Relaxed surfaces of Hg2Sc6N3S2 (P-3m1)

Miller indices refer to the conventional cell with roughly a = 3.3 Å, c = 21.0 Å. A slab's termination, or an adsorbate's site, needn't be the most stable one. Unless it was free, the lattice is the bulk crystal's, which may come from another functional.

A (11-25) slab (14 Hg, 21 N, 14 S and 42 Sc atoms), relaxed in r2SCAN:
91
Lattice="5.7755 0 0 2.8878 22.7848 0 0 0 26.3631" pbc="T T F"
S 6.602 6.724 7.186
Sc 3.93 2.118 7.801
Sc 1.403 4.433 8.173
Sc 4.61 7.874 8.172
N 5.678 3.018 8.328
Hg 7.679 22.049 8.453
N 2.87 9.076 8.713
Sc 4.1 14.466 8.709
Hg 6.739 19.301 8.83
S 3.701 5.764 8.94
Sc 6.914 10.174 8.951
S 4.953 12.093 9.038
Sc 0.972 1.445 9.24
N 5.776 15.306 9.356
Sc 7.466 16.458 9.477
Hg 3.911 18.46 9.534
N 2.903 2.435 9.618
Sc 1.86 7.416 9.58
Hg 4.709 21.418 9.797
N 5.747 8.595 9.94
Sc 4.732 3.606 10.141
Sc 6.731 13.65 10.212
Sc 3.871 9.697 10.429
N 2.927 14.785 10.501
S 0.909 5.222 10.583
Sc 3.81 0.748 10.807
S 1.975 11.392 10.934
Sc 4.807 15.943 11.141
N 5.75 1.917 11.181
Sc 4.754 6.855 11.207
Hg 7.765 20.817 11.511
Sc 1.905 2.993 11.632
N 2.877 7.994 11.622
Sc 3.884 13.049 11.656
Hg 6.78 18.022 11.88
Sc 6.749 9.098 12.013
N 5.806 14.135 12.108
Sc 0.933 0.196 12.294
S 3.802 4.675 12.251
Sc 1.977 15.25 12.55
S 4.851 10.801 12.559
N 2.847 1.313 12.735
Sc 1.9 6.322 12.782
Hg 4.864 20.169 12.862
Sc 4.782 2.406 13.152
N 5.776 7.427 13.182
Sc 6.769 12.448 13.211
Hg 3.8 17.471 13.501
Sc 3.875 8.533 13.581
N 2.928 13.542 13.628
S 0.924 4.054 13.804
Sc 6.687 22.39 13.814
S 1.974 10.179 14.113
Sc 4.842 14.659 14.069
N 5.745 0.719 14.255
Sc 4.802 5.757 14.35
Hg 7.659 19.618 14.483
Sc 1.892 1.805 14.707
N 2.898 6.861 14.741
Sc 3.87 11.861 14.731
Hg 6.674 16.823 14.852
Sc 1.022 8 15.157
N 5.801 12.938 15.182
Sc 3.856 21.697 15.222
S 3.8 3.463 15.429
Sc 1.965 14.107 15.556
S 4.867 9.633 15.781
N 2.848 0.07 15.862
Sc 1.904 5.158 15.934
Sc 4.82 1.205 16.151
Sc 6.819 11.249 16.222
N 5.804 6.26 16.423
Hg 3.954 16.221 16.566
N 2.872 12.42 16.745
Sc 3.916 7.439 16.783
Hg 4.752 19.18 16.829
Sc 6.973 21.181 16.886
N 2.887 22.333 17.007
Sc 4.803 13.41 17.123
S 0.822 2.762 17.325
Sc 4.637 4.681 17.412
S 2.075 9.091 17.424
Hg 7.699 18.339 17.533
Sc 1.675 0.389 17.654
N 2.906 5.778 17.65
Hg 6.76 15.591 17.91
N 5.873 11.836 18.036
Sc 1.165 6.981 18.191
Sc 4.372 10.422 18.19
Sc 1.846 12.736 18.562
S 4.95 8.131 19.177

A (20-21) slab (16 Hg, 24 N, 16 S and 48 Sc atoms), relaxed in r2SCAN with the first 46 atoms held:
104
Lattice="3.3345 0 0 1.6673 42.5083 0 0 0 28.4255" pbc="T T F"
Hg 1.667 19.61 11.729
S 3.335 34.408 11.772
N 3.335 10.186 12.052
Sc 1.667 24.334 12.05
Sc 3.335 38.546 12.053
S 1.667 28.471 12.332
Hg 1.667 0.761 12.375
N 3.335 16.054 12.451
Sc 1.667 32.598 12.613
Sc 1.667 5.426 12.693
Sc 1.667 8.929 12.931
Sc 1.667 36.101 12.852
N 3.335 25.474 13.093
S 1.667 13.056 13.212
Hg 1.667 40.766 13.169
Sc 3.335 2.982 13.491
Sc 1.667 17.193 13.494
N 3.335 31.342 13.492
S 3.335 7.119 13.773
Hg 1.667 21.917 13.816
N 3.335 37.21 13.892
Sc 3.335 11.246 14.054
Sc 1.667 26.582 14.133
Sc 3.335 14.749 14.292
Sc 1.667 30.085 14.372
N 1.667 4.122 14.533
Hg 3.335 19.414 14.61
S 1.667 34.212 14.653
N 1.667 9.989 14.933
Sc 3.335 24.138 14.932
Sc 1.667 38.349 14.934
S 3.335 28.275 15.213
Hg 3.335 0.565 15.256
N 1.667 15.857 15.333
Sc 3.335 32.402 15.494
Sc 3.335 5.23 15.574
Sc 3.335 35.905 15.733
Sc 3.335 8.733 15.812
N 1.667 25.278 15.974
S 3.335 12.86 16.093
Hg 3.335 40.57 16.05
Sc 1.667 2.786 16.372
Sc 3.335 16.997 16.375
N 1.667 31.146 16.374
S 1.667 6.923 16.654
Hg 3.335 21.721 16.697
S 1.667 13.48 7.314
Sc 3.335 3.35 8.025
Hg 1.667 22.457 8.049
Sc 3.335 11.778 8.393
Sc 3.335 15.039 8.606
Hg 3.335 19.819 8.731
N 1.667 4.383 8.832
S 1.667 34.621 8.754
N 1.667 10.551 9.225
Sc 3.335 24.566 9.366
Hg 3.335 0.864 9.488
N 1.667 16.096 9.627
Sc 3.335 32.887 9.811
Sc 3.335 5.502 9.899
Sc 3.335 36.22 10.035
Sc 3.335 9.286 10.072
Hg 3.335 40.854 10.125
N 1.667 25.611 10.277
S 3.335 13.268 10.371
S 1.667 7.361 10.606
Sc 3.335 17.335 10.563
N 1.667 31.642 10.644
Sc 1.667 3.112 10.699
Hg 3.335 22.091 11.035
N 1.667 37.255 11.06
Sc 1.667 11.475 11.25
Sc 3.335 26.722 11.346
Sc 1.667 14.943 11.473
Sc 3.335 30.381 11.542
N 3.335 4.324 11.705
N 1.667 37.006 16.721
Sc 1.667 10.95 16.883
Sc 3.335 26.392 16.951
Sc 1.667 14.598 17.069
Sc 3.335 29.855 17.174
N 3.335 4.076 17.365
Hg 1.667 19.277 17.468
Sc 3.335 38.218 17.727
N 3.335 9.689 17.781
Sc 1.667 24.012 17.776
S 3.335 33.966 17.824
S 1.667 28.054 18.049
N 3.335 15.7 18.169
Hg 1.667 0.476 18.299
Sc 1.667 5.112 18.39
Sc 1.667 32.04 18.357
Sc 1.667 35.828 18.527
Sc 1.667 8.444 18.614
N 3.335 25.175 18.799
Hg 1.667 40.465 18.937
Sc 1.667 16.737 18.998
N 3.335 30.769 19.203
N 3.335 36.947 19.594
S 3.335 6.709 19.672
Sc 1.667 26.272 19.792
Sc 1.667 29.538 20.03
Sc 1.667 37.98 20.401
S 3.335 27.822 21.1
